Relaxed structures: Fm-3m Cu(100) on R-3c Al6Ge5(11-20)

12 cells of Cu(100) on 1 of Al6Ge5(11-20), with [011] along [1-10-1]; the film is strained by +4.3% and −3.8% in the plane and +0.5% along its normal. The learned potential PET-MAD placed the film on the substrate, for up to three pairs of terminations. DFT then relaxed up to 6 Å on each side of the interface, with the rest of the substrate held and the rest of the film rigid, and the same atoms of each slab alone.

The interface (Al48Cu84Ge40), relaxed in r2SCAN+rVV10:
172
Lattice="7.6489 0 0 -1.7556 10.025 0 0 0 48" pbc="T T F"
Al 3.373 0.942 7.344
Ge 3.507 6.195 7.25
Al 5.982 6.365 7.319
Al 2.864 8.685 7.33
Ge 5.341 8.855 7.268
Al -0.418 4.093 7.365
Ge 1.471 2.509 7.566
Al 0.965 0.317 8.78
Al 2 4.702 8.771
Ge 0.09 6.367 9.209
Ge 1.108 8.665 9.208
Ge 4.68 1.462 9.419
Ge 5.925 3.559 9.434
Al 4.378 5.507 9.666
Al 4.475 9.548 9.686
Al 2.904 1.735 11.143
Al 0.06 3.284 11.152
Ge 4.42 7.52 11.167
Ge 0.587 0.721 11.299
Ge 2.373 4.296 11.289
Al -0.961 6.26 11.539
Al 2.149 8.774 11.54
Al 2.833 6.305 12.73
Al 6.007 8.732 12.73
Ge 4.457 0.752 13.026
Ge 6.139 4.26 13.026
Al 6.797 1.727 13.225
Al 3.799 3.286 13.225
Ge 0.596 7.519 13.309
Al 0.374 5.299 14.529
Al 0.817 9.738 14.529
Ge 0.844 1.436 15.024
Ge 2.102 3.576 15.024
Ge 3.791 6.449 15.024
Ge 5.049 8.589 15.024
Al 5.076 0.286 15.518
Al 5.519 4.726 15.518
Ge 5.298 2.506 16.738
Al 2.094 6.739 16.823
Al -0.903 8.298 16.823
Ge -0.246 5.765 17.022
Ge 1.437 9.273 17.022
Al -0.114 1.293 17.317
Al 3.06 3.72 17.317
Al 3.711 1.293 18.441
Al 6.885 3.72 18.441
Ge 3.579 5.765 18.736
Ge 5.261 9.273 18.736
Al 5.919 6.739 18.935
Al 2.921 8.298 18.935
Ge 1.473 2.506 19.02
Al 1.252 0.286 20.24
Al 1.695 4.726 20.24
Ge 4.669 1.436 20.734
Ge 5.927 3.576 20.734
Ge -0.033 6.449 20.734
Ge 1.225 8.589 20.734
Al 4.199 5.299 21.229
Al 4.642 9.738 21.229
Ge 4.42 7.519 22.449
Al 2.972 1.727 22.533
Al -0.025 3.286 22.533
Ge 0.632 0.752 22.732
Ge 2.315 4.26 22.732
Al -0.992 6.305 23.028
Al 2.183 8.732 23.028
Al 2.825 6.299 24.145
Al 5.958 8.777 24.239
Ge 6.167 4.241 24.441
Ge 4.414 0.719 24.499
Al 3.885 3.228 24.547
Al 6.747 1.691 24.628
Ge 0.565 7.545 24.716
Al 0.363 5.353 25.901
Al 1.038 9.643 26.098
Ge 2.072 3.588 26.169
Ge 0.936 1.325 26.33
Ge 4.524 8.873 26.431
Ge 3.776 6.429 26.507
Al 5.505 4.633 26.924
Al 2.907 10.021 28.222
Ge 4.959 2.599 28.309
Al 2.45 5.327 28.293
Ge 0.508 8.317 28.319
Al 7.512 0.293 28.352
Al 2.238 2.562 28.442
Ge -0.196 5.595 28.381
Al 5.507 7.551 28.395
Cu 6.138 1.433 30.134
Cu 3.688 4.006 30.108
Cu 6.225 3.977 30.056
Cu 1.102 4.064 30.115
Cu 3.887 6.509 30.148
Cu 4.231 8.97 30.148
Cu 0.999 1.522 30.246
Cu 3.553 1.456 30.189
Cu 1.351 6.598 30.161
Cu -0.879 9.041 30.229
Cu 1.729 9.031 30.244
Cu 6.394 6.467 30.359
Cu 4.91 2.741 31.927
Cu 2.535 5.263 31.941
Cu 2.208 0.249 32.015
Cu 4.761 0.232 31.992
Cu 7.291 0.262 32.002
Cu -0.224 2.78 31.973
Cu 2.333 2.781 31.964
Cu 0.004 5.239 32.012
Cu 5.067 5.214 31.993
Cu 2.785 7.746 32.023
Cu 0.231 7.763 32.023
Cu 5.298 7.773 32.028
Cu 3.726 3.996 33.75
Cu 0.992 1.511 33.76
Cu 3.54 1.507 33.75
Cu 6.08 1.507 33.761
Cu 1.18 4.003 33.771
Cu 6.272 3.999 33.777
Cu 1.395 6.496 33.77
Cu 3.935 6.492 33.778
Cu 6.481 6.504 33.772
Cu -0.954 9.025 33.772
Cu 1.596 9.014 33.781
Cu 4.144 9.022 33.779
Cu 2.164 0.244 35.546
Cu 4.714 0.244 35.546
Cu 7.264 0.244 35.546
Cu -0.187 2.75 35.546
Cu 2.363 2.75 35.546
Cu 4.912 2.75 35.546
Cu 0.012 5.256 35.546
Cu 2.561 5.256 35.546
Cu 5.111 5.256 35.546
Cu 0.21 7.763 35.546
Cu 2.76 7.763 35.546
Cu 5.31 7.763 35.546
Cu 0.99 1.5 37.31
Cu 3.54 1.5 37.31
Cu 6.09 1.5 37.31
Cu 1.189 4.006 37.31
Cu 3.738 4.006 37.31
Cu 6.288 4.006 37.31
Cu 1.387 6.512 37.31
Cu 3.937 6.512 37.31
Cu 6.487 6.512 37.31
Cu -0.964 9.018 37.31
Cu 1.586 9.018 37.31
Cu 4.135 9.018 37.31
Cu 2.162 0.243 39.095
Cu 4.712 0.243 39.095
Cu 7.261 0.243 39.095
Cu -0.189 2.749 39.095
Cu 2.361 2.749 39.095
Cu 4.91 2.749 39.095
Cu 0.01 5.255 39.095
Cu 2.559 5.255 39.095
Cu 5.109 5.255 39.095
Cu 0.208 7.762 39.095
Cu 2.758 7.762 39.095
Cu 5.307 7.762 39.095
Cu 0.988 1.496 40.822
Cu 3.537 1.496 40.822
Cu 6.087 1.496 40.822
Cu 1.186 4.003 40.822
Cu 3.736 4.003 40.822
Cu 6.285 4.003 40.822
Cu 1.385 6.509 40.822
Cu 3.934 6.509 40.822
Cu 6.484 6.509 40.822
Cu -0.966 9.015 40.822
Cu 1.583 9.015 40.822
Cu 4.133 9.015 40.822

The strained slab of Fm-3m Cu(100) alone (Cu84), relaxed in r2SCAN+rVV10:
84
Lattice="7.6489 0 0 -1.7556 10.025 0 0 0 24" pbc="T T F"
Cu 0.978 1.499 6.727
Cu 3.528 1.499 6.727
Cu 6.077 1.499 6.727
Cu 1.176 4.006 6.727
Cu 3.726 4.006 6.727
Cu 6.276 4.006 6.727
Cu 1.375 6.512 6.727
Cu 3.925 6.512 6.727
Cu 6.474 6.512 6.727
Cu -0.976 9.018 6.727
Cu 1.574 9.018 6.727
Cu 4.123 9.018 6.727
Cu 2.153 0.246 8.452
Cu 4.703 0.246 8.452
Cu 7.252 0.246 8.452
Cu -0.198 2.752 8.452
Cu 2.352 2.752 8.452
Cu 4.901 2.752 8.452
Cu 0 5.259 8.452
Cu 2.55 5.259 8.452
Cu 5.1 5.259 8.452
Cu 0.199 7.765 8.452
Cu 2.749 7.765 8.452
Cu 5.298 7.765 8.452
Cu 0.978 1.5 10.235
Cu 3.528 1.5 10.235
Cu 6.077 1.5 10.235
Cu 1.176 4.006 10.235
Cu 3.726 4.006 10.235
Cu 6.276 4.006 10.235
Cu 1.375 6.512 10.235
Cu 3.925 6.512 10.235
Cu 6.474 6.512 10.235
Cu -0.976 9.018 10.235
Cu 1.573 9.018 10.235
Cu 4.123 9.018 10.235
Cu 2.155 0.246 11.998
Cu 4.704 0.246 11.998
Cu 7.254 0.246 11.998
Cu -0.197 2.752 11.998
Cu 2.353 2.752 11.998
Cu 4.903 2.752 11.998
Cu 0.002 5.258 11.998
Cu 2.552 5.258 11.998
Cu 5.101 5.258 11.998
Cu 0.2 7.765 11.998
Cu 2.75 7.765 11.998
Cu 5.3 7.765 11.998
Cu 0.98 1.502 13.761
Cu 3.53 1.502 13.761
Cu 6.08 1.502 13.761
Cu 1.179 4.008 13.761
Cu 3.729 4.008 13.761
Cu 6.278 4.008 13.761
Cu 1.377 6.514 13.761
Cu 3.927 6.514 13.761
Cu 6.477 6.514 13.761
Cu -0.974 9.02 13.761
Cu 1.576 9.02 13.761
Cu 4.126 9.02 13.761
Cu 2.152 0.245 15.547
Cu 4.702 0.245 15.547
Cu 7.252 0.245 15.547
Cu -0.199 2.751 15.547
Cu 2.351 2.751 15.547
Cu 4.9 2.751 15.547
Cu 0 5.258 15.547
Cu 2.549 5.258 15.547
Cu 5.099 5.258 15.547
Cu 0.198 7.764 15.547
Cu 2.748 7.764 15.547
Cu 5.297 7.764 15.547
Cu 0.978 1.499 17.273
Cu 3.527 1.499 17.273
Cu 6.077 1.499 17.273
Cu 1.176 4.005 17.273
Cu 3.726 4.005 17.273
Cu 6.276 4.005 17.273
Cu 1.375 6.511 17.273
Cu 3.924 6.511 17.273
Cu 6.474 6.511 17.273
Cu -0.976 9.017 17.273
Cu 1.573 9.017 17.273
Cu 4.123 9.017 17.273

The interface (Al48Cu84Ge40), relaxed in r2SCAN+rVV10:
172
Lattice="7.6489 0 0 -1.7556 10.025 0 0 0 48" pbc="T T F"
Ge 5.24 8.697 6.858
Ge 4.097 6.695 7.634
Al 5.539 4.713 8.068
Al 3.693 9.857 8.467
Ge 5.39 2.382 8.944
Al -0.991 8.163 8.869
Al 2.056 6.769 9.029
Ge 1.326 9.298 9.103
Ge -0.14 5.656 9.199
Al 0.09 1.116 9.525
Al 3.353 3.733 9.853
Al 3.72 1.159 10.68
Al 6.856 3.667 10.659
Ge 3.6 5.905 11.016
Ge 5.247 9.157 10.977
Al 6.025 6.65 11.091
Al 2.797 8.413 11.091
Ge 1.504 2.514 11.191
Al 1.244 0.283 12.461
Al 1.704 4.745 12.482
Ge 4.669 1.436 12.977
Ge 5.927 3.576 12.977
Ge -0.033 6.449 12.977
Ge 1.225 8.589 12.977
Al 4.199 5.299 13.472
Al 4.642 9.738 13.472
Ge 4.42 7.519 14.692
Al 2.972 1.727 14.777
Al -0.025 3.286 14.777
Ge 0.632 0.752 14.975
Ge 2.315 4.26 14.975
Al -0.992 6.305 15.271
Al 2.183 8.732 15.271
Al 2.833 6.305 16.394
Al 6.007 8.732 16.394
Ge 4.457 0.752 16.69
Ge 6.139 4.26 16.69
Al 6.797 1.727 16.889
Al 3.799 3.286 16.889
Ge 0.596 7.519 16.973
Al 0.374 5.299 18.193
Al 0.817 9.738 18.193
Ge 0.844 1.436 18.688
Ge 2.102 3.576 18.688
Ge 3.791 6.449 18.688
Ge 5.049 8.589 18.688
Al 5.076 0.286 19.183
Al 5.519 4.726 19.183
Ge 5.298 2.506 20.402
Al 2.094 6.739 20.487
Al -0.903 8.298 20.487
Ge -0.246 5.765 20.686
Ge 1.437 9.273 20.686
Al -0.114 1.293 20.982
Al 3.06 3.72 20.982
Al 3.711 1.293 22.105
Al 6.885 3.72 22.105
Ge 3.579 5.765 22.401
Ge 5.261 9.273 22.401
Al 5.919 6.739 22.599
Al 2.921 8.298 22.599
Ge 1.473 2.506 22.684
Al 1.252 0.286 23.904
Al 1.695 4.726 23.904
Ge 4.669 1.436 24.398
Ge 5.927 3.576 24.398
Ge -0.033 6.449 24.398
Ge 1.225 8.589 24.398
Al 4.02 5.368 24.901
Al 4.726 9.741 24.944
Al 0.054 3.032 26.248
Ge 4.618 7.497 26.17
Al 3.028 1.734 26.288
Al 6.265 5.462 26.292
Ge 0.726 0.637 26.436
Ge 2.3 4.283 26.487
Al 2.46 8.723 26.498
Ge 0.56 6.994 27.134
Ge 6.095 3.618 28.203
Ge 4.315 0.56 28.287
Ge -0.723 8.923 28.437
Al 6.799 0.928 28.58
Al 3.676 3.202 28.585
Al 4.519 7.833 28.736
Al 1.857 5.473 28.795
Ge 1.145 2.829 28.943
Al -0.981 5.959 28.919
Al 1.819 8.198 29.04
Cu 5.307 4.377 30.516
Cu 2.713 1.832 30.616
Cu 5.204 1.869 30.557
Cu 0.196 4.397 30.559
Cu 3.102 6.802 30.564
Cu 0.54 9.442 30.634
Cu 3.215 9.422 30.583
Cu 5.689 9.383 30.575
Cu 0.065 1.778 30.737
Cu 2.825 4.311 30.668
Cu 0.498 6.883 30.696
Cu 5.564 6.883 30.771
Cu 3.791 0.593 32.432
Cu 6.316 0.602 32.43
Cu 1.415 3.106 32.401
Cu 4.019 3.084 32.428
Cu 6.507 3.123 32.41
Cu -0.894 5.591 32.444
Cu 1.66 5.603 32.436
Cu 4.192 5.582 32.441
Cu 1.834 8.135 32.382
Cu 4.351 8.142 32.439
Cu 1.258 0.598 32.486
Cu -0.742 8.147 32.453
Cu 5.158 1.847 34.229
Cu 0.049 1.864 34.206
Cu 2.611 1.857 34.216
Cu 2.813 4.344 34.205
Cu 0.267 4.353 34.216
Cu 5.364 4.354 34.23
Cu 0.462 6.862 34.203
Cu 3 6.868 34.208
Cu 5.552 6.867 34.208
Cu 0.667 9.357 34.228
Cu 3.197 9.371 34.225
Cu 5.748 9.382 34.229
Cu 1.236 0.598 36.004
Cu 3.785 0.598 36.004
Cu 6.335 0.598 36.004
Cu 1.434 3.104 36.004
Cu 3.984 3.104 36.004
Cu 6.533 3.104 36.004
Cu -0.917 5.61 36.004
Cu 1.633 5.61 36.004
Cu 4.182 5.61 36.004
Cu -0.719 8.117 36.004
Cu 1.831 8.117 36.004
Cu 4.381 8.117 36.004
Cu 0.061 1.854 37.767
Cu 2.611 1.854 37.767
Cu 5.161 1.854 37.767
Cu 0.26 4.36 37.767
Cu 2.81 4.36 37.767
Cu 5.359 4.36 37.767
Cu 0.458 6.866 37.767
Cu 3.008 6.866 37.767
Cu 5.558 6.866 37.767
Cu 0.657 9.372 37.767
Cu 3.207 9.372 37.767
Cu 5.756 9.372 37.767
Cu 1.233 0.597 39.552
Cu 3.783 0.597 39.552
Cu 6.332 0.597 39.552
Cu 1.432 3.103 39.552
Cu 3.981 3.103 39.552
Cu 6.531 3.103 39.552
Cu -0.919 5.61 39.552
Cu 1.63 5.61 39.552
Cu 4.18 5.61 39.552
Cu -0.721 8.116 39.552
Cu 1.829 8.116 39.552
Cu 4.379 8.116 39.552
Cu 0.059 1.851 41.279
Cu 2.608 1.851 41.279
Cu 5.158 1.851 41.279
Cu 0.257 4.357 41.279
Cu 2.807 4.357 41.279
Cu 5.357 4.357 41.279
Cu 0.456 6.863 41.279
Cu 3.006 6.863 41.279
Cu 5.555 6.863 41.279
Cu 0.654 9.369 41.279
Cu 3.204 9.369 41.279
Cu 5.754 9.369 41.279
